Relaxed surfaces of Ca3MoO6 (R-3)

Miller indices refer to the conventional cell with roughly a = 9.5 Å, c = 11.1 Å. A slab's termination, or an adsorbate's site, needn't be the most stable one. Unless it was free, the lattice is the bulk crystal's, which may come from another functional.

A (11-20) slab (12 Ca, 4 Mo and 24 O atoms), relaxed in r2SCAN with the first 15 atoms held:
40
Lattice="6.5127 0 0 -0.3877 9.064 0 0 0 24.299" pbc="T T F"
Ca 2.781 0.824 9.362
O 0.459 1.061 9.439
O 3.471 5.527 9.507
Ca 4.588 7.4 10.228
Ca 1.343 6.196 10.251
O 5.86 3.471 11.04
O 2.46 8.069 10.973
Ca 3.538 3.708 11.118
O 2.786 1.589 11.585
O 5.941 6.158 11.623
Ca 0.362 1.453 11.71
O 5.087 0.034 11.964
O 1.633 4.668 11.993
Mo 3.256 0 12.576
Mo -0.194 4.532 12.576
O 5.628 7.87 6.402
O 2.553 5.867 6.74
Ca 3.403 7.996 6.656
O 6.112 1.465 6.947
Ca 0.189 5.981 7.053
O 4.833 4.601 7.255
O 1.479 8.926 7.405
Mo -0.331 9.038 7.781
Mo 3.163 4.623 8.001
O 1.291 4.356 8.366
O 4.269 8.824 8.502
Ca 5.977 2.957 8.648
O 3.517 2.936 8.763
O -0.055 7.239 8.875
O 4.456 4.445 13.089
O 1.411 0 13.282
Ca 5.698 7.577 13.386
O 0.146 2.89 13.571
O 3.336 7.509 13.551
O 3.774 1.118 14.058
Ca 2.503 5.399 14.066
O 0.18 5.59 14.089
Ca 1.789 1.875 14.707
Ca 4.71 2.998 14.78
O 2.778 3.644 15.395

A (11-20) slab (12 Ca, 4 Mo and 24 O atoms), relaxed in r2SCAN with the first 14 atoms held:
40
Lattice="6.5127 0 0 -0.3877 9.064 0 0 0 24.299" pbc="T T F"
O 5.628 7.87 6.403
O 2.553 5.867 6.741
Ca 3.403 7.996 6.657
O 6.112 1.465 6.948
Ca 0.189 5.981 7.054
O 4.833 4.601 7.256
O 1.479 8.926 7.406
Mo -0.331 9.038 7.782
Mo 3.163 4.623 8.002
O 1.291 4.356 8.367
O 4.269 8.824 8.503
Ca 5.977 2.957 8.649
O 3.517 2.936 8.764
O -0.055 7.239 8.876
Ca 2.773 0.755 9.361
O 0.446 0.964 9.433
O 3.46 5.576 9.505
Ca 4.669 7.465 10.224
Ca 1.305 6.222 10.263
O 5.845 3.455 10.978
O 2.477 8.02 11.046
Ca 3.509 3.576 11.14
O 2.721 1.525 11.601
O 5.964 6.179 11.638
Ca 0.354 1.388 11.675
O 1.622 4.631 11.974
O 4.742 8.999 11.995
Mo 6.304 4.527 12.525
Mo 2.913 8.952 12.662
O 4.45 4.418 13.052
Ca 5.75 7.532 13.449
O 1.07 8.975 13.35
O 0.138 2.857 13.51
O 3.379 7.454 13.658
O 3.829 1.099 14.037
Ca 2.492 5.342 14.05
O 0.17 5.52 14.089
Ca 1.813 1.879 14.616
Ca 4.752 3.005 14.772
O 2.804 3.617 15.375

A (11-20) slab with OH added as an adsorbate (12 Ca, 1 H, 4 Mo and 25 O atoms, net moment 1 μB), relaxed in r2SCAN with the first 11 atoms held:
42
Lattice="6.5127 0 0 -0.3877 9.064 0 0 0 24.299" pbc="T T F"
O 2.778 3.644 6.403
Ca 4.71 2.998 7.018
Ca 1.789 1.875 7.091
O 3.774 1.118 7.74
Ca 2.503 5.399 7.732
O 0.18 5.59 7.709
O 0.146 2.89 8.227
O 3.336 7.509 8.247
Ca 5.698 7.577 8.412
O 1.411 0 8.516
O 4.456 4.445 8.709
Mo 6.315 4.558 9.235
Mo 2.876 9.036 9.196
O 1.619 4.68 9.79
O 5.101 0.015 9.852
Ca 0.347 1.447 10.134
O 2.722 1.589 10.22
O 5.93 6.195 10.178
Ca 3.513 3.667 10.62
O 5.854 3.489 10.784
O 2.461 8.091 10.818
Ca 1.285 6.263 11.534
Ca 4.667 7.52 11.644
O 3.428 5.581 12.241
Ca 2.773 0.784 12.445
O 0.456 1.034 12.412
O 3.567 2.962 12.847
O -0.014 7.349 12.971
Ca 5.957 3.038 13.124
O 1.264 4.499 13.382
O 4.288 8.931 13.385
Mo 3.114 4.776 13.853
Mo 0.084 0.078 14.095
O 4.845 4.731 14.419
O 1.501 9.029 14.472
Ca 0.18 6.074 14.747
H 2.025 2.621 14.829
O 6.235 1.619 14.894
O 2.903 3.019 14.953
O 2.571 6.083 15.008
Ca 3.425 8.203 15.256
O 5.646 7.968 15.462

A (11-20) slab with O added as an adsorbate (12 Ca, 4 Mo and 25 O atoms), relaxed in r2SCAN with the first 11 atoms held:
41
Lattice="6.5127 0 0 -0.3877 9.064 0 0 0 24.299" pbc="T T F"
O 2.778 3.644 6.403
Ca 4.71 2.998 7.018
Ca 1.789 1.875 7.091
O 3.774 1.118 7.74
Ca 2.503 5.399 7.732
O 0.18 5.59 7.709
O 0.146 2.89 8.227
O 3.336 7.509 8.247
Ca 5.698 7.577 8.412
O 1.411 0 8.516
O 4.456 4.445 8.709
Mo -0.195 4.56 9.239
Mo 2.872 9.032 9.194
O 1.619 4.677 9.792
O 5.095 0.014 9.853
Ca 0.341 1.447 10.133
O 2.712 1.583 10.228
O 5.939 6.196 10.184
Ca 3.52 3.64 10.596
O 5.851 3.483 10.787
O 2.441 8.085 10.803
Ca 1.282 6.267 11.553
Ca 4.651 7.525 11.648
O 3.441 5.57 12.166
Ca 2.748 0.769 12.437
O 0.44 1.037 12.425
O 3.5 2.974 12.923
O 0.002 7.399 13.001
Ca 5.957 2.999 13.133
O 1.253 4.47 13.319
O 4.216 8.886 13.341
Mo 3.131 4.604 13.676
Mo 0.098 0.051 14.103
O 4.788 4.705 14.428
O 1.866 0.167 14.554
O 2.535 6.419 14.682
Ca 0.182 6.017 14.781
O 5.93 1.513 14.871
Ca 3.472 8.427 15.296
O 2.419 5.214 15.503
O 5.673 7.931 15.456

A (11-20) slab with O added as an adsorbate (12 Ca, 4 Mo and 25 O atoms), relaxed in r2SCAN with the first 11 atoms held:
41
Lattice="6.5127 0 0 -0.3877 9.064 0 0 0 24.299" pbc="T T F"
O 2.778 3.644 6.403
Ca 4.71 2.998 7.018
Ca 1.789 1.875 7.091
O 3.774 1.118 7.74
Ca 2.503 5.399 7.732
O 0.18 5.59 7.709
O 0.146 2.89 8.227
O 3.336 7.509 8.247
Ca 5.698 7.577 8.412
O 1.411 0 8.516
O 4.456 4.445 8.709
Mo 6.313 4.55 9.24
Mo 2.881 9.043 9.192
O 5.105 0.027 9.836
O 1.62 4.684 9.791
Ca 0.357 1.444 10.137
O 2.716 1.585 10.236
O 5.937 6.199 10.173
Ca 3.515 3.646 10.627
O 5.851 3.467 10.778
O 2.47 8.112 10.817
Ca 1.305 6.327 11.474
Ca 4.675 7.535 11.622
O 3.471 5.584 12.185
O 0.427 0.961 12.442
Ca 2.742 0.787 12.497
O 3.501 2.987 12.947
O 1.13 4.505 13.048
O -0.004 7.326 12.974
Ca 5.935 2.889 13.152
O 4.213 8.828 13.364
Mo 3.24 4.671 13.733
Mo -0.322 9.032 14.127
O 1.418 3.819 14.314
O 4.883 4.654 14.424
O 1.462 9.048 14.559
Ca 0.236 5.967 14.718
O 5.969 1.434 14.911
O 2.585 6 14.85
Ca 3.404 8.091 15.22
O 5.634 7.809 15.445

A (11-20) slab with O added as an adsorbate (12 Ca, 4 Mo and 25 O atoms, net moment 2 μB), relaxed in r2SCAN with the first 11 atoms held:
41
Lattice="6.5127 0 0 -0.3877 9.064 0 0 0 24.299" pbc="T T F"
O 2.778 3.644 6.403
Ca 4.71 2.998 7.018
Ca 1.789 1.875 7.091
O 3.774 1.118 7.74
Ca 2.503 5.399 7.732
O 0.18 5.59 7.709
O 0.146 2.89 8.227
O 3.336 7.509 8.247
Ca 5.698 7.577 8.412
O 1.411 0 8.516
O 4.456 4.445 8.709
Mo 6.313 4.554 9.236
Mo 2.877 9.04 9.197
O 5.104 0.022 9.841
O 1.621 4.683 9.785
Ca 0.353 1.442 10.133
O 2.716 1.586 10.236
O 5.932 6.196 10.173
Ca 3.513 3.654 10.627
O 5.86 3.474 10.782
O 2.466 8.107 10.82
Ca 1.298 6.293 11.494
Ca 4.67 7.534 11.621
O 3.465 5.595 12.233
O 0.434 0.975 12.433
Ca 2.754 0.806 12.503
O 3.594 2.99 12.883
O -0.028 7.314 12.968
Ca 6.033 2.972 13.133
O 1.191 4.567 13.175
O 4.225 8.842 13.382
Mo 3.257 4.721 13.809
Mo 0.046 0.008 14.114
O 4.915 4.668 14.471
O 1.451 8.987 14.529
O 2.174 3.257 14.555
Ca 0.237 6.044 14.739
O 6.039 1.502 14.893
O 2.588 5.965 14.983
Ca 3.397 8.112 15.245
O 5.613 7.867 15.459

A (11-20) slab with O2H added as an adsorbate (12 Ca, 1 H, 4 Mo and 26 O atoms, net moment 1 μB), relaxed in r2SCAN with the first 11 atoms held:
43
Lattice="6.5127 0 0 -0.3877 9.064 0 0 0 24.299" pbc="T T F"
O 2.778 3.644 6.403
Ca 4.71 2.998 7.018
Ca 1.789 1.875 7.091
O 3.774 1.118 7.74
Ca 2.503 5.399 7.732
O 0.18 5.59 7.709
O 0.146 2.89 8.227
O 3.336 7.509 8.247
Ca 5.698 7.577 8.412
O 1.411 0 8.516
O 4.456 4.445 8.709
Mo 6.316 4.557 9.232
Mo 2.869 9.034 9.199
O 5.096 0.016 9.847
O 1.62 4.679 9.794
Ca 0.345 1.439 10.128
O 2.708 1.577 10.239
O 5.938 6.196 10.181
Ca 3.52 3.637 10.628
O 5.863 3.476 10.774
O 2.44 8.089 10.811
Ca 1.282 6.257 11.543
Ca 4.648 7.529 11.615
O 3.456 5.606 12.197
O 0.401 0.989 12.431
Ca 2.731 0.803 12.492
O 3.549 2.98 12.906
O -0.036 7.359 12.997
Ca 6.005 3.028 13.075
O 1.298 4.436 13.343
O 4.18 8.815 13.376
Mo 3.191 4.66 13.718
Mo -0.001 0.01 14.1
O 4.9 4.678 14.393
O 1.774 0.004 14.547
O 5.878 1.561 14.844
Ca 0.224 5.998 14.755
O 2.586 5.939 14.966
Ca 3.34 8.054 15.239
H 4.571 2.126 15.324
O 5.595 7.903 15.457
O 2.847 3.127 15.561
O 3.684 2.169 15.902

A (11-20) slab (12 Ca, 4 Mo and 24 O atoms), relaxed in r2SCAN with the first 11 atoms held:
40
Lattice="6.5127 0 0 -0.3877 9.064 0 0 0 24.299" pbc="T T F"
O 2.778 3.644 6.403
Ca 4.71 2.998 7.018
Ca 1.789 1.875 7.091
O 3.774 1.118 7.74
Ca 2.503 5.399 7.732
O 0.18 5.59 7.709
O 0.146 2.89 8.227
O 3.336 7.509 8.247
Ca 5.698 7.577 8.412
O 1.411 0 8.516
O 4.456 4.445 8.709
Mo 6.314 4.554 9.235
Mo 2.873 9.034 9.197
O 5.107 0.032 9.834
O 1.62 4.672 9.79
Ca 0.358 1.449 10.144
O 2.716 1.581 10.242
O 5.934 6.2 10.17
Ca 3.521 3.626 10.611
O 5.856 3.483 10.788
O 2.466 8.103 10.815
Ca 1.277 6.282 11.502
Ca 4.7 7.583 11.622
O 3.463 5.654 12.147
O 0.431 0.973 12.434
Ca 2.751 0.793 12.504
O 3.507 2.995 12.957
O -0.009 7.31 12.976
Ca 5.968 2.976 13.142
O 1.299 4.422 13.321
O 4.244 8.862 13.398
Mo 3.174 4.716 13.644
Mo 0.066 0.01 14.136
O 4.849 4.68 14.395
O 1.478 8.994 14.528
Ca 0.211 5.983 14.723
O 6.116 1.529 14.909
O 2.569 5.893 14.971
Ca 3.397 7.994 15.21
O 5.633 7.867 15.461
